Relaxed structures from a DFT study of SiHCH3 adsorbed on Ni(111)

They can include metastable forms and reference structures, such as a clean host or a free molecule. Learned potentials proposed many of the starting structures, and made any amorphous part.

A slab (CH4Ni64Si, net moment 38.5 μB), relaxed in rev-vdW-DF2 with the first 32 atoms held:
70
Lattice="9.8909 0 0 -4.9455 8.5658 0 0 0 22.5" pbc="T T F"
Ni 0 0 6
Ni 2.473 0 6
Ni 4.946 0 6
Ni 7.418 0 6
Ni -1.236 2.141 6
Ni 1.236 2.141 6
Ni 3.709 2.141 6
Ni 6.182 2.141 6
Ni -2.473 4.283 6
Ni 0 4.283 6
Ni 2.473 4.283 6
Ni 4.946 4.283 6
Ni -3.709 6.424 6
Ni -1.236 6.424 6
Ni 1.236 6.424 6
Ni 3.709 6.424 6
Ni 0 1.428 8.019
Ni 2.473 1.428 8.019
Ni 4.946 1.428 8.019
Ni 7.418 1.428 8.019
Ni -1.236 3.569 8.019
Ni 1.236 3.569 8.019
Ni 3.709 3.569 8.019
Ni 6.182 3.569 8.019
Ni -2.473 5.71 8.019
Ni 0 5.71 8.019
Ni 2.473 5.71 8.019
Ni 4.946 5.71 8.019
Ni -3.709 7.852 8.019
Ni -1.236 7.852 8.019
Ni 1.236 7.852 8.019
Ni 3.709 7.852 8.019
Ni 1.24 0.708 10.019
Ni 3.712 0.715 10.037
Ni 6.187 0.711 10.032
Ni 8.663 0.716 10.034
Ni 0.007 2.861 10.043
Ni 2.476 2.853 10.027
Ni 4.946 2.852 10.037
Ni 7.428 2.853 10.037
Ni -1.227 4.992 10.039
Ni 1.234 4.988 10.042
Ni 3.716 4.996 10.019
Ni 6.188 4.993 10.032
Ni -2.466 7.134 10.032
Ni 0.007 7.131 10.037
Ni 2.475 7.13 10.034
Ni 4.948 7.136 10.031
Ni 4.951 0.003 12.031
Ni 1.251 2.086 12.047
Ni 6.183 2.135 12.031
Ni 8.645 2.118 12.04
Ni 2.528 4.298 12.047
Ni 4.955 4.284 12.029
Ni 7.395 4.284 12.031
Ni -1.249 6.444 12.031
Ni 1.252 6.444 12.039
Ni 3.719 6.423 12.028
Ni 6.179 6.426 12.031
Ni -4.94 8.557 12.028
Ni -2.469 8.557 12.029
Ni 2.478 8.562 12.029
Ni 3.72 2.135 12.052
Ni -0.056 4.315 12.123
H -0.276 4.447 13.643
Si 1.288 3.539 13.693
C 1.444 3.448 15.554
H 2.354 2.892 15.82
H 0.57 2.936 15.981
H 1.505 4.462 15.975

A slab (CH4Ni64Si, net moment 38.3 μB), relaxed in rev-vdW-DF2 with the first 32 atoms held:
70
Lattice="9.8909 0 0 -4.9455 8.5658 0 0 0 22.5" pbc="T T F"
Ni 0 0 6
Ni 2.473 0 6
Ni 4.946 0 6
Ni 7.418 0 6
Ni -1.236 2.141 6
Ni 1.236 2.141 6
Ni 3.709 2.141 6
Ni 6.182 2.141 6
Ni -2.473 4.283 6
Ni 0 4.283 6
Ni 2.473 4.283 6
Ni 4.946 4.283 6
Ni -3.709 6.424 6
Ni -1.236 6.424 6
Ni 1.236 6.424 6
Ni 3.709 6.424 6
Ni 0 1.428 8.019
Ni 2.473 1.428 8.019
Ni 4.946 1.428 8.019
Ni 7.418 1.428 8.019
Ni -1.236 3.569 8.019
Ni 1.236 3.569 8.019
Ni 3.709 3.569 8.019
Ni 6.182 3.569 8.019
Ni -2.473 5.71 8.019
Ni 0 5.71 8.019
Ni 2.473 5.71 8.019
Ni 4.946 5.71 8.019
Ni -3.709 7.852 8.019
Ni -1.236 7.852 8.019
Ni 1.236 7.852 8.019
Ni 3.709 7.852 8.019
Ni 1.239 0.711 10.031
Ni 3.717 0.712 10.035
Ni 6.189 0.717 10.042
Ni 8.656 0.712 10.029
Ni 7.417 2.848 10.036
Ni 0.003 2.855 10.025
Ni 2.48 2.851 10.034
Ni 4.955 2.851 10.04
Ni -1.229 4.989 10.026
Ni 1.237 4.99 10.036
Ni 3.717 4.99 10.034
Ni 6.186 4.988 10.03
Ni -2.467 7.131 10.032
Ni 0.006 7.137 10.034
Ni 2.476 7.139 10.035
Ni 4.951 7.134 10.033
Ni -1.173 2.107 12.048
Ni 1.25 2.134 12.031
Ni 3.685 2.137 12.035
Ni 0.007 4.279 12.042
Ni 2.474 4.281 12.032
Ni 4.938 4.3 12.033
Ni -3.707 6.428 12.034
Ni -1.227 6.425 12.031
Ni 1.242 6.415 12.033
Ni 3.712 6.418 12.032
Ni -0.009 8.534 12.035
Ni 2.493 8.54 12.035
Ni -4.932 8.552 12.034
Ni -2.473 8.556 12.03
Ni 6.123 2.1 12.108
Ni -2.463 4.34 12.05
H 5.843 1.954 13.605
Si 7.455 2.864 13.676
C 7.579 2.937 15.54
H -1.388 3.458 15.828
H 7.596 1.919 15.955
H 6.716 3.479 15.954
